Relaxed structures from a DFT study of (benzene)(1,3-cyclohexadiene)ruthenium adsorbed on Si(100)-(2×1), with one OH and one H on each dimer, and every OH on the same side of the row

They can include metastable forms and reference structures, such as a clean host or a free molecule. Learned potentials proposed many of the starting structures, and made any amorphous part.

A slab (C12H38O4RuSi56), relaxed in r2SCAN+rVV10 with the first 32 atoms held:
111
Lattice="10.8715 0 0 0 10.8715 0 0 0 32" pbc="T T F"
H 0.806 0.806 5.006
H 6.239 0.804 5
H 1.912 1.912 5.006
H 7.35 1.914 5
H 3.524 3.524 5.006
H 8.957 3.522 5
H 4.63 4.63 5.006
H 10.068 4.632 5
H 0.804 6.239 5
H 6.242 6.242 5.006
H 7.348 7.348 5.006
H 1.914 7.35 5
H 3.522 8.957 5
H 8.959 8.959 5.006
H 4.632 10.068 5
H 10.066 10.066 5.006
Si 0 0 5.928
Si 5.436 0 5.928
Si 2.718 2.718 5.928
Si 8.154 2.718 5.928
Si 0 5.436 5.928
Si 5.436 5.436 5.928
Si 2.718 8.154 5.928
Si 8.154 8.154 5.928
Si 4.077 1.359 7.287
Si 9.513 1.359 7.287
Si 1.359 4.077 7.287
Si 6.795 4.077 7.287
Si 4.077 6.795 7.287
Si 9.513 6.795 7.287
Si 1.359 9.513 7.287
Si 6.795 9.513 7.287
Si 8.129 0.024 8.642
Si 5.45 2.702 8.646
Si 10.85 2.743 8.644
Si 8.177 5.416 8.643
Si 2.695 5.457 8.646
Si 0.026 8.125 8.641
Si 5.413 8.178 8.643
Si 2.741 10.852 8.644
Si 1.364 1.367 9.922
Si 4.069 4.08 9.937
Si 6.795 6.796 9.92
Si 9.513 9.506 9.908
Si 6.79 1.364 10.074
Si 9.517 4.083 10.079
Si 1.359 6.788 10.085
Si 4.075 9.512 10.079
Si 5.443 5.437 11.246
Si 8.169 8.143 11.235
Si 0.014 10.853 11.215
Si 2.716 2.714 11.267
Si 5.436 0.002 11.472
Si 8.153 2.723 11.464
Si 0.009 5.425 11.495
Si 2.726 8.142 11.478
Si 9.586 1.276 12.675
Si 4.013 1.421 12.741
Si 6.729 4.146 12.726
Si 4.155 6.722 12.738
Si 9.446 6.858 12.734
Si 6.868 9.438 12.701
Si 1.293 9.573 12.711
Si 1.427 3.998 12.772
Si 2.215 0.483 13.937
Si 0.476 2.17 13.945
Si 4.945 3.216 13.948
Si 7.64 5.946 13.941
Si 10.363 8.67 13.924
Si 8.65 10.378 13.916
Si 3.231 4.948 13.983
Si 5.938 7.671 13.957
H 2.559 0.084 15.335
H 5.369 2.82 15.324
H 7.998 5.579 15.345
H 10.718 8.337 15.336
O 10.717 2.447 15.461
O 2.861 5.558 15.471
O 5.498 8.142 15.487
O 8.16 10.805 15.453
H 10.856 5.319 15.639
H 8.719 0.594 15.876
H 6.046 8.834 15.872
H 0.407 2.854 16.143
H 2.873 2.598 16.222
H 2.435 5.023 16.163
C 10.743 5.458 16.708
H 1.328 7.049 16.828
H 9.304 3.852 16.934
H 4.362 4.189 17.007
C 3.05 2.475 17.299
H 3.544 1.499 17.398
C 9.847 4.634 17.447
C 0.61 6.455 17.377
H 1.024 1.697 17.69
C 3.939 3.605 17.825
C 1.718 2.466 18.026
H 4.793 3.193 18.378
Ru 0.995 4.506 18.402
C 3.141 4.506 18.747
C 9.67 4.827 18.831
C 0.471 6.621 18.777
H 3.592 5.475 18.951
H 1.083 7.348 19.295
C 1.659 2.762 19.427
H 8.99 4.191 19.384
C 10.446 5.799 19.505
C 2.427 3.892 19.827
H 0.999 2.248 20.116
H 10.361 5.914 20.578
H 2.379 4.285 20.837

A slab (C12H38O4RuSi56), relaxed in r2SCAN+rVV10 with the first 32 atoms held:
111
Lattice="10.8715 0 0 0 10.8715 0 0 0 32" pbc="T T F"
H 0.806 0.806 5.006
H 6.239 0.804 5
H 1.912 1.912 5.006
H 7.35 1.914 5
H 3.524 3.524 5.006
H 8.957 3.522 5
H 4.63 4.63 5.006
H 10.068 4.632 5
H 0.804 6.239 5
H 6.242 6.242 5.006
H 7.348 7.348 5.006
H 1.914 7.35 5
H 3.522 8.957 5
H 8.959 8.959 5.006
H 4.632 10.068 5
H 10.066 10.066 5.006
Si 0 0 5.928
Si 5.436 0 5.928
Si 2.718 2.718 5.928
Si 8.154 2.718 5.928
Si 0 5.436 5.928
Si 5.436 5.436 5.928
Si 2.718 8.154 5.928
Si 8.154 8.154 5.928
Si 4.077 1.359 7.287
Si 9.513 1.359 7.287
Si 1.359 4.077 7.287
Si 6.795 4.077 7.287
Si 4.077 6.795 7.287
Si 9.513 6.795 7.287
Si 1.359 9.513 7.287
Si 6.795 9.513 7.287
Si 8.13 0.023 8.641
Si 5.448 2.702 8.648
Si 10.85 2.742 8.644
Si 8.178 5.417 8.643
Si 2.696 5.456 8.646
Si 0.027 8.122 8.64
Si 5.415 8.176 8.644
Si 2.743 10.852 8.643
Si 1.368 1.367 9.919
Si 4.067 4.08 9.94
Si 6.797 6.796 9.923
Si 9.512 9.502 9.905
Si 6.79 1.363 10.073
Si 9.517 4.083 10.08
Si 1.36 6.785 10.087
Si 4.078 9.512 10.078
Si 5.45 5.431 11.248
Si 8.168 8.147 11.24
Si 0.021 10.845 11.204
Si 2.709 2.719 11.272
Si 5.438 0.001 11.474
Si 8.153 2.722 11.462
Si 0.009 5.422 11.498
Si 2.728 8.142 11.474
Si 9.59 1.266 12.653
Si 4.013 1.423 12.734
Si 6.733 4.141 12.736
Si 4.16 6.724 12.729
Si 9.447 6.859 12.734
Si 6.871 9.442 12.714
Si 1.296 9.57 12.709
Si 1.417 3.994 12.789
Si 2.22 0.482 13.93
Si 4.938 3.214 13.95
Si 7.644 5.947 13.944
Si 10.368 8.667 13.928
Si 8.663 10.384 13.919
Si 0.457 2.152 13.954
Si 3.241 4.946 13.966
Si 5.938 7.669 13.959
H 2.603 0.072 15.313
H 8.008 5.585 15.348
H 10.732 8.325 15.337
H 5.311 2.846 15.352
O 10.645 2.386 15.453
O 2.917 5.537 15.476
O 5.486 8.13 15.489
O 8.209 10.849 15.454
H 0.015 5.335 15.681
H 8.773 0.664 15.831
H 6.028 8.819 15.884
H 2.443 4.994 16.124
H 0.322 2.748 16.176
H 2.454 2.769 16.243
C 10.81 5.425 16.759
H 9.259 3.908 16.925
H 1.445 6.973 16.89
H 1.216 0.839 17.175
C 2.246 2.727 17.316
C 0.744 6.361 17.443
C 9.878 4.609 17.466
H 3.856 4.219 17.729
H 2.853 0.722 17.775
C 1.941 1.328 17.829
C 3.063 3.591 18.12
Ru 1.059 4.29 18.326
C 9.802 4.704 18.865
C 0.692 6.422 18.853
H 0.358 1.115 19.297
C 1.413 1.399 19.264
H 9.131 4.057 19.415
H 1.349 7.094 19.391
C 2.698 3.606 19.496
C 10.662 5.592 19.564
C 1.556 2.802 19.808
H 1.944 0.689 19.913
H 3.173 4.278 20.201
H 10.647 5.614 20.646
H 1.121 2.956 20.794

A slab (C12H38O4RuSi56), relaxed in r2SCAN+rVV10 with the first 32 atoms held:
111
Lattice="10.8715 0 0 0 10.8715 0 0 0 32" pbc="T T F"
H 0.806 0.806 5.006
H 6.239 0.804 5
H 1.912 1.912 5.006
H 7.35 1.914 5
H 3.524 3.524 5.006
H 8.957 3.522 5
H 4.63 4.63 5.006
H 10.068 4.632 5
H 0.804 6.239 5
H 6.242 6.242 5.006
H 7.348 7.348 5.006
H 1.914 7.35 5
H 3.522 8.957 5
H 8.959 8.959 5.006
H 4.632 10.068 5
H 10.066 10.066 5.006
Si 0 0 5.928
Si 5.436 0 5.928
Si 2.718 2.718 5.928
Si 8.154 2.718 5.928
Si 0 5.436 5.928
Si 5.436 5.436 5.928
Si 2.718 8.154 5.928
Si 8.154 8.154 5.928
Si 4.077 1.359 7.287
Si 9.513 1.359 7.287
Si 1.359 4.077 7.287
Si 6.795 4.077 7.287
Si 4.077 6.795 7.287
Si 9.513 6.795 7.287
Si 1.359 9.513 7.287
Si 6.795 9.513 7.287
Si 8.13 0.022 8.646
Si 5.462 2.688 8.641
Si 10.851 2.74 8.642
Si 8.179 5.415 8.644
Si 2.694 5.458 8.642
Si 0.012 8.137 8.648
Si 5.415 8.178 8.64
Si 2.74 10.852 8.645
Si 1.355 1.359 9.924
Si 4.076 4.066 9.91
Si 6.801 6.804 9.917
Si 9.499 9.515 9.939
Si 6.796 1.354 10.088
Si 9.516 4.073 10.078
Si 1.353 6.795 10.074
Si 4.084 9.517 10.076
Si 2.728 2.707 11.241
Si 5.456 5.415 11.208
Si 0.004 10.869 11.249
Si 8.142 8.153 11.271
Si 8.167 2.709 11.479
Si 0.002 5.43 11.476
Si 2.721 8.153 11.457
Si 5.445 10.86 11.492
Si 9.586 1.283 12.746
Si 4.009 1.417 12.729
Si 1.438 4.003 12.721
Si 6.738 4.146 12.71
Si 4.154 6.704 12.663
Si 9.444 6.851 12.731
Si 1.302 9.576 12.718
Si 6.856 9.441 12.786
Si 2.213 0.496 13.945
Si 4.942 3.224 13.909
Si 3.234 4.941 13.925
Si 7.642 5.94 13.943
Si 10.396 8.632 13.932
Si 0.508 2.221 13.955
Si 5.889 7.617 13.953
Si 8.7 10.34 13.984
H 2.57 0.104 15.34
H 5.345 2.861 15.299
H 8.003 5.563 15.344
H 10.766 8.27 15.333
O 0.026 2.668 15.487
O 2.78 5.381 15.467
O 5.23 7.855 15.464
H 5.594 0.167 15.608
O 8.47 10.608 15.596
H 3.288 6.111 15.841
H 7.868 0.415 15.94
H 0.565 3.345 15.908
H 8.073 3.064 16.042
H 5.553 8.574 16.021
C 5.394 0.149 16.678
H 4.024 1.799 16.711
C 7.842 2.893 17.088
H 6.092 4.169 17.089
C 4.46 1.017 17.329
H 6.962 9.575 17.261
H 9.461 1.485 17.379
C 6.126 10.187 17.585
C 6.732 3.53 17.684
C 8.632 1.999 17.848
H 2.733 10.767 17.937
Ru 6.473 1.36 18.053
C 3.541 0.475 18.404
H 3.06 1.311 18.917
C 5.782 10.392 18.959
C 6.444 3.339 19.067
C 8.32 1.771 19.209
C 4.335 10.487 19.394
H 5.591 3.83 19.517
H 3.904 9.48 19.478
H 6.451 9.935 19.686
H 8.896 1.055 19.78
C 7.242 2.463 19.825
H 4.296 0.049 20.396
H 6.997 2.268 20.861

A slab (C12H38O4RuSi56), relaxed in r2SCAN+rVV10 with the first 32 atoms held:
111
Lattice="10.8715 0 0 0 10.8715 0 0 0 32" pbc="T T F"
H 0.806 0.806 5.006
H 6.239 0.804 5
H 1.912 1.912 5.006
H 7.35 1.914 5
H 3.524 3.524 5.006
H 8.957 3.522 5
H 4.63 4.63 5.006
H 10.068 4.632 5
H 0.804 6.239 5
H 6.242 6.242 5.006
H 7.348 7.348 5.006
H 1.914 7.35 5
H 3.522 8.957 5
H 8.959 8.959 5.006
H 4.632 10.068 5
H 10.066 10.066 5.006
Si 0 0 5.928
Si 5.436 0 5.928
Si 2.718 2.718 5.928
Si 8.154 2.718 5.928
Si 0 5.436 5.928
Si 5.436 5.436 5.928
Si 2.718 8.154 5.928
Si 8.154 8.154 5.928
Si 4.077 1.359 7.287
Si 9.513 1.359 7.287
Si 1.359 4.077 7.287
Si 6.795 4.077 7.287
Si 4.077 6.795 7.287
Si 9.513 6.795 7.287
Si 1.359 9.513 7.287
Si 6.795 9.513 7.287
Si 8.129 0.022 8.643
Si 5.449 2.693 8.645
Si 10.851 2.743 8.645
Si 8.184 5.418 8.643
Si 2.693 5.457 8.644
Si 0.017 8.124 8.643
Si 5.415 8.178 8.644
Si 2.744 10.859 8.644
Si 1.369 1.373 9.925
Si 4.061 4.066 9.927
Si 6.807 6.804 9.919
Si 9.503 9.501 9.917
Si 6.789 1.357 10.078
Si 9.522 4.085 10.083
Si 1.351 6.785 10.082
Si 4.082 9.521 10.076
Si 5.468 5.406 11.204
Si 0.027 10.841 11.203
Si 2.702 2.731 11.287
Si 8.149 8.159 11.27
Si 5.438 0.001 11.492
Si 8.159 2.716 11.457
Si 0.009 5.426 11.509
Si 2.719 8.153 11.451
Si 9.599 1.264 12.643
Si 4.161 6.704 12.637
Si 4.008 1.43 12.74
Si 6.735 4.133 12.722
Si 9.447 6.866 12.742
Si 1.3 9.572 12.716
Si 1.413 4.006 12.824
Si 6.857 9.453 12.777
Si 2.22 0.487 13.942
Si 4.941 3.223 13.947
Si 3.262 4.97 13.947
Si 7.641 5.938 13.933
Si 5.899 7.615 13.921
Si 10.373 8.668 13.939
Si 8.681 10.402 13.945
Si 0.45 2.151 13.971
H 2.609 0.075 15.322
H 7.968 5.583 15.347
H 10.747 8.32 15.344
H 5.314 2.87 15.351
O 5.26 7.878 15.447
O 8.296 0.046 15.477
O 10.603 2.355 15.454
O 2.934 5.541 15.475
H 10.794 5.172 15.7
H 8.882 0.744 15.801
H 3.541 6.239 15.757
H 5.8 8.383 16.062
H 0.241 2.733 16.201
H 2.331 2.907 16.369
C 10.635 5.313 16.763
H 9.062 3.81 16.895
H 1.28 6.838 16.925
H 1.167 0.837 17.126
C 2.074 2.774 17.422
C 9.655 4.528 17.443
C 0.536 6.264 17.458
H 2.757 0.783 17.852
C 1.809 1.338 17.853
H 3.568 4.318 17.999
C 2.799 3.625 18.319
Ru 0.772 4.236 18.418
C 9.496 4.679 18.833
C 0.405 6.374 18.862
H 0.123 1.001 19.175
C 1.168 1.318 19.243
H 8.791 4.055 19.366
H 1.038 7.056 19.415
C 10.315 5.589 19.55
C 2.349 3.552 19.668
H 1.669 0.591 19.896
C 1.216 2.697 19.864
H 2.751 4.203 20.437
H 10.233 5.654 20.627
H 0.718 2.78 20.829
